Relaxed structures from a DFT study of the gas-phase protolysis RhCl(CO)2 + CH3OH → Rh(CH3O)(CO)2 + HCl

They can include metastable forms and fragments. Learned potentials proposed many of the starting structures.

A free molecule (3 C, 3 H, 3 O and 1 Rh atoms, singlet), relaxed in ωB97X-D3(BJ):
10
pbc="F F F"
Rh 0.38 1.015 0.398
C -0.035 -1.144 -1.727
H -1.141 -1.135 -1.72
H 0.312 -2.035 -1.168
H 0.296 -1.258 -2.775
O 0.506 0.035 -1.204
C -0.388 -0.124 1.597
O -0.87 -0.85 2.333
C 0.451 2.344 1.732
O 0.489 3.153 2.536

The reactants' complex (3 C, 1 Cl, 4 H, 3 O and 1 Rh atoms, singlet), relaxed in ωB97X-D3(BJ):
12
pbc="F F F"
Rh 0.306 0.082 1.036
C 0 0.024 2.853
O -0.176 -0.045 3.975
C -0.622 1.694 0.863
O -1.184 2.678 0.74
Cl 1.496 -1.904 1.084
C -0.286 -0.36 -1.963
H -0.848 -1.248 -1.636
H 0.127 -0.521 -2.97
H -0.951 0.513 -1.978
O 0.782 -0.063 -1.047
H 1.356 -0.85 -0.956
